Relaxed structures from a DFT study of interstitial B at the coincidence interface of Si-terminated CoSi2(111) with Si-terminated 3C-SiC(111)

They can include metastable forms and reference structures, such as a clean host or a free molecule. Learned potentials proposed many of the starting structures, and made any amorphous part.

A slab (BC52Co36Si124, net moment 9.8 μB), relaxed in r2SCAN with the first 53 atoms held:
213
Lattice="11.2757 0 0 -5.6379 9.765 0 0 0 33.52" pbc="T T F"
Si 0.004 0 13.895
Si 6.061 1.487 14.012
Si 0.769 2.977 14.017
Si 3.901 3.776 14.012
Si 6.963 4.503 14.012
Si -1.332 5.278 14.03
Si 1.738 5.97 14.03
Si -3.438 7.615 14.017
Si -0.395 8.283 14.03
Si 2.681 8.939 14.017
Si 2.999 0.852 14.07
Si 9.044 2.168 14.07
Si 4.882 6.745 14.07
C 9.593 0.386 14.632
C 1.181 1.268 14.632
C -0.994 3.494 14.591
C 2.13 4.197 14.561
C -3.062 5.826 14.561
C 3.115 7.154 14.591
C 6.151 8.112 14.632
C -2.11 8.883 14.591
C 0.944 9.508 14.561
C 4.352 2.074 14.696
C 7.309 2.729 14.696
C 5.264 4.963 14.696
C 0.004 6.51 14.671
Si 5.642 3.255 16.244
Si 0.004 0 16.348
Si -1.45 3.329 16.417
Si 2.08 3.745 16.365
Si -3.429 6.095 16.365
Si 3.485 6.842 16.417
Si -2.024 9.36 16.417
Si 1.361 9.69 16.365
Si 0.004 6.51 16.596
Co 0.56 2.131 16.913
Co 3.724 2.077 16.869
Co 7.621 2.183 16.869
Co 5.58 5.505 16.869
Co -4.067 8.218 16.913
Co 3.518 9.182 16.913
Co -1.726 5.23 17.536
Co 1.977 5.653 17.536
Co -0.24 8.648 17.536
Si 2.005 0.775 17.835
Si 9.608 1.346 17.835
Si 5.312 7.645 17.835
Si 5.624 1.184 17.851
Si 0.259 4.25 17.872
Si 3.857 4.306 17.851
Si 7.444 4.276 17.851
Si -2.081 7.419 17.872
Si 1.834 7.861 17.872
B 9.54 0.499 5.54
Si 11.213 0.019 6.509
Si 3.03 0.751 6.489
Si 6.067 1.5 6.486
Si 9.124 2.187 6.51
Si 0.873 3.014 6.478
Si 3.908 3.757 6.503
Si 6.949 4.497 6.497
Si -1.302 5.252 6.485
Si 1.741 6.016 6.484
Si 4.78 6.754 6.478
Si -3.466 7.513 6.488
Si -0.423 8.262 6.484
Si 2.65 9.057 6.508
C 1.282 1.253 7.065
C 4.332 2.001 7.095
C 7.388 2.734 7.077
C -0.872 3.488 7.064
C 2.173 4.266 7.091
C 5.214 5.004 7.095
C -3.033 5.758 7.092
C 0.003 6.505 7.081
C 3.047 7.277 7.063
C 6.065 8.026 7.065
C -2.16 8.764 7.081
C 0.887 9.517 7.073
C 9.541 0.497 7.327
Si 1.292 1.259 8.985
Si 4.334 2.004 8.999
Si 7.381 2.74 8.998
Si -0.868 3.498 8.984
Si 2.171 4.265 8.996
Si 5.214 5.01 8.999
Si -3.026 5.755 8.998
Si 0.004 6.509 8.987
Si 3.044 7.266 8.983
Si 6.076 8.017 8.985
Si -2.162 8.764 8.986
Si 0.873 9.512 8.995
Si 9.54 0.493 9.108
C 4.769 0.249 9.611
C -0.432 1.765 9.632
C 2.596 2.512 9.605
C 5.644 3.253 9.603
C 8.681 3.996 9.612
C 0.43 4.758 9.598
C 3.478 5.518 9.61
C 6.52 6.263 9.606
C -1.726 7.012 9.602
C 1.306 7.757 9.599
C 4.348 8.487 9.631
C -3.894 9.274 9.586
C 7.79 0.993 9.652
Si 4.755 0.254 11.519
Si 7.79 0.974 11.533
Si -0.444 1.762 11.505
Si 2.584 2.526 11.509
Si 5.642 3.255 11.501
Si 8.683 3.986 11.52
Si 0.425 4.76 11.502
Si 3.486 5.522 11.519
Si 6.54 6.267 11.51
Si -1.722 7.019 11.503
Si 1.309 7.751 11.502
Si 4.354 8.48 11.505
Si -3.889 9.284 11.482
C -5.633 9.764 12.044
C 3.018 0.793 12.14
C 6.051 1.501 12.129
C 0.835 3.013 12.12
C 3.913 3.771 12.117
C 6.954 4.494 12.118
C -1.302 5.265 12.127
C 1.734 6.001 12.125
C -3.443 7.546 12.109
C -0.42 8.263 12.127
C 2.623 8.975 12.118
C 9.084 2.215 12.15
C 4.824 6.749 12.152
Si 0.162 2.141 19.316
Si 3.758 2.137 19.304
Si 7.552 2.182 19.304
Si 5.616 5.445 19.305
Si -3.858 8.557 19.317
Si 3.707 8.831 19.316
Si 1.871 5.364 19.683
Si -1.926 5.466 19.683
Si 0.062 8.704 19.683
Co 1.944 0.961 20.085
Co 5.683 1.137 20.127
Co 9.477 1.199 20.085
Co -0.041 4.297 20.15
Co 3.784 4.279 20.125
Co 7.456 4.351 20.128
Co 5.504 7.605 20.085
Co 1.94 7.58 20.151
Co -1.891 7.655 20.151
Si 0.003 0 20.915
Si 7.594 0.062 20.937
Si 1.899 3.16 20.936
Si 7.43 6.543 20.937
Si 3.813 0.044 20.996
Si 5.64 3.256 20.97
Si 9.337 3.278 20.996
Si 3.772 6.445 20.994
Si 0.003 6.51 21.005
Si 1.894 1.057 22.445
Si 9.423 1.104 22.445
Si 5.617 7.6 22.445
Si 5.656 1.094 22.477
Si -0.001 4.329 22.485
Si 3.768 4.324 22.476
Si 7.509 4.343 22.478
Si -1.877 7.604 22.486
Si 1.897 7.592 22.486
Co 7.544 0.002 23.213
Co 1.879 3.234 23.212
Co -3.765 6.524 23.213
Co -5.631 9.763 23.216
Co 3.782 0.004 23.256
Co -1.885 3.265 23.256
Co 5.644 3.253 23.253
Co 0.006 6.508 23.251
Co 3.761 6.491 23.255
Si -0.002 2.168 24.03
Si 3.759 2.168 24.039
Si 7.527 2.165 24.04
Si 5.645 5.429 24.039
Si -3.748 8.686 24.031
Si 3.769 8.671 24.03
Si -1.881 5.438 24.053
Si 1.876 5.41 24.052
Si 0.022 8.677 24.053
Si 1.883 3.249 25.529
Si -3.754 6.512 25.53
Si 0.007 6.507 25.547
Si -5.632 9.763 25.532
Si 1.89 9.763 25.53
Si -1.874 3.259 25.553
Si 5.644 3.253 25.562
Si 3.759 6.505 25.552
Si -1.867 9.76 25.553
Co 0.008 2.165 26.315
Co 3.762 2.171 26.322
Co 7.521 2.164 26.324
Co -1.881 5.431 26.342
Co 1.883 5.411 26.341
Co 5.648 5.423 26.322
Co -3.755 8.677 26.316
Co 0.018 8.681 26.343
Co 3.766 8.681 26.315
Si 1.887 1.081 26.974
Si 5.642 1.083 26.99
Si 9.405 1.085 26.975
Si -0.003 4.336 26.996
Si 3.767 4.339 26.989
Si 7.524 4.336 26.99
Si -1.869 7.602 26.996
Si 1.893 7.585 26.996
Si 5.642 7.594 26.974

A slab (BC52Co36Si124, net moment 12.7 μB), relaxed in r2SCAN with the first 53 atoms held:
213
Lattice="11.2757 0 0 -5.6379 9.765 0 0 0 33.52" pbc="T T F"
Si 0.004 0 13.895
Si 6.061 1.487 14.012
Si 0.769 2.977 14.017
Si 3.901 3.776 14.012
Si 6.963 4.503 14.012
Si -1.332 5.278 14.03
Si 1.738 5.97 14.03
Si -3.438 7.615 14.017
Si -0.395 8.283 14.03
Si 2.681 8.939 14.017
Si 2.999 0.852 14.07
Si 9.044 2.168 14.07
Si 4.882 6.745 14.07
C 9.593 0.386 14.632
C 1.181 1.268 14.632
C -0.994 3.494 14.591
C 2.13 4.197 14.561
C -3.062 5.826 14.561
C 3.115 7.154 14.591
C 6.151 8.112 14.632
C -2.11 8.883 14.591
C 0.944 9.508 14.561
C 4.352 2.074 14.696
C 7.309 2.729 14.696
C 5.264 4.963 14.696
C 0.004 6.51 14.671
Si 5.642 3.255 16.244
Si 0.004 0 16.348
Si -1.45 3.329 16.417
Si 2.08 3.745 16.365
Si -3.429 6.095 16.365
Si 3.485 6.842 16.417
Si -2.024 9.36 16.417
Si 1.361 9.69 16.365
Si 0.004 6.51 16.596
Co 0.56 2.131 16.913
Co 3.724 2.077 16.869
Co 7.621 2.183 16.869
Co 5.58 5.505 16.869
Co -4.067 8.218 16.913
Co 3.518 9.182 16.913
Co -1.726 5.23 17.536
Co 1.977 5.653 17.536
Co -0.24 8.648 17.536
Si 2.005 0.775 17.835
Si 9.608 1.346 17.835
Si 5.312 7.645 17.835
Si 5.624 1.184 17.851
Si 0.259 4.25 17.872
Si 3.857 4.306 17.851
Si 7.444 4.276 17.851
Si -2.081 7.419 17.872
Si 1.834 7.861 17.872
Si 0.004 0 6.501
Si 3.04 0.754 6.501
Si 6.073 1.503 6.509
Si 9.109 2.253 6.501
Si 0.872 3.01 6.5
Si 3.908 3.757 6.509
Si 6.943 4.505 6.509
Si -1.298 5.259 6.496
Si 1.738 6.008 6.496
Si 4.776 6.759 6.501
Si -3.462 7.508 6.5
Si -0.429 8.263 6.496
Si 2.601 9.013 6.5
C 9.542 0.498 7.092
C 1.304 1.256 7.092
C 4.339 2.004 7.105
C 7.377 2.752 7.105
C -0.865 3.507 7.09
C 2.173 4.26 7.101
C 5.21 5.009 7.105
C -3.029 5.757 7.101
C 0.004 6.51 7.09
C 3.039 7.26 7.09
C 6.079 8.011 7.092
C -2.163 8.764 7.09
C 0.868 9.514 7.101
Si 9.54 0.494 8.996
Si 1.302 1.26 8.996
Si 4.335 2.006 9.009
Si 7.377 2.749 9.009
Si -0.866 3.507 8.994
Si 2.172 4.265 9.006
Si 5.213 5.011 9.009
Si -3.025 5.756 9.006
Si 0.004 6.51 8.994
Si 3.039 7.259 8.994
Si 6.083 8.012 8.996
Si -2.162 8.765 8.994
Si 0.864 9.51 9.006
C 4.766 0.251 9.622
C 7.804 0.991 9.616
C -0.442 1.755 9.595
C 2.599 2.515 9.616
C 5.642 3.255 9.615
C 8.681 3.999 9.622
C 0.433 4.761 9.608
C 3.478 5.516 9.622
C 6.522 6.26 9.616
C -1.726 7.013 9.608
C 1.304 7.757 9.608
C 4.344 8.502 9.595
C -3.891 9.274 9.595
Si 4.756 0.255 11.525
Si 7.802 0.972 11.515
Si -0.453 1.754 11.487
Si 2.584 2.526 11.515
Si 5.642 3.255 11.508
Si 8.683 3.988 11.525
Si 0.425 4.761 11.508
Si 3.486 5.523 11.525
Si 6.539 6.268 11.515
Si -1.722 7.02 11.508
Si 1.308 7.75 11.507
Si 4.352 8.493 11.487
Si -3.887 9.284 11.487
C 0.004 0 12.039
C 3.019 0.794 12.144
C 6.059 1.499 12.122
C 9.085 2.214 12.144
C 0.829 3.008 12.112
C 3.913 3.772 12.122
C 6.954 4.494 12.122
C -1.302 5.266 12.13
C 1.734 6.001 12.13
C 4.822 6.758 12.144
C -3.442 7.547 12.112
C -0.421 8.263 12.13
C 2.625 8.976 12.112
Si 0.166 2.141 19.311
Si 3.763 2.142 19.301
Si 7.545 2.184 19.301
Si 5.618 5.438 19.302
Si -3.859 8.553 19.311
Si 3.705 8.832 19.312
Si 1.877 5.361 19.688
Si -1.93 5.459 19.688
Si 0.059 8.709 19.688
Co 1.956 0.964 20.07
Co 5.681 1.141 20.142
Co 9.469 1.207 20.07
Co 3.79 4.278 20.14
Co 7.452 4.346 20.142
Co 5.502 7.592 20.07
Co -0.038 4.293 20.155
Co 1.941 7.582 20.154
Co -1.895 7.653 20.155
Si 0.003 0 20.866
Si 3.813 0.043 21.019
Si 7.591 0.064 20.954
Si 1.903 3.16 20.954
Si 5.64 3.255 21.017
Si 9.336 3.277 21.019
Si 3.773 6.444 21.018
Si 0.002 6.509 21.006
Si 7.428 6.539 20.953
Si 1.904 1.059 22.411
Si 9.414 1.113 22.412
Si 5.612 7.589 22.412
Si 5.657 1.098 22.504
Si -0.002 4.328 22.491
Si 3.77 4.322 22.504
Si 7.505 4.343 22.505
Si -1.88 7.606 22.491
Si 1.896 7.593 22.49
Co -5.632 9.764 23.11
Co 7.554 0.006 23.241
Co 1.876 3.224 23.242
Co 7.501 6.532 23.241
Co 3.773 0.008 23.287
Co 5.643 3.254 23.307
Co 9.39 3.257 23.287
Co 0.004 6.509 23.252
Co 3.766 6.497 23.286
Si -0.004 2.183 24.038
Si -3.736 8.68 24.039
Si 3.756 8.664 24.038
Si 3.757 2.166 24.102
Si 7.529 2.165 24.101
Si -1.883 5.439 24.063
Si 1.875 5.409 24.062
Si 5.644 5.432 24.101
Si 0.023 8.679 24.063
Si 0.005 -0.001 25.229
Si -1.858 3.237 25.585
Si 1.86 3.231 25.566
Si 5.642 3.255 25.61
Si -3.763 6.543 25.566
Si 0.005 6.51 25.551
Si 3.769 6.534 25.585
Si -1.899 9.759 25.586
Si 1.917 9.757 25.566
Co -1.883 5.429 26.345
Co 1.885 5.415 26.344
Co 0.014 8.685 26.345
Co 0.004 2.027 26.399
Co 3.758 2.174 26.413
Co 7.521 2.163 26.412
Co 5.649 5.428 26.412
Co -3.876 8.751 26.399
Co 3.887 8.75 26.4
Si 5.64 1.072 27.024
Si 0.001 4.306 26.987
Si 3.756 4.348 27.023
Si 7.535 4.342 27.023
Si -1.899 7.615 26.987
Si 1.916 7.606 26.987
Si 1.938 1.114 27.125
Si 9.35 1.115 27.125
Si 5.644 7.534 27.125
B 0.004 0 27.206
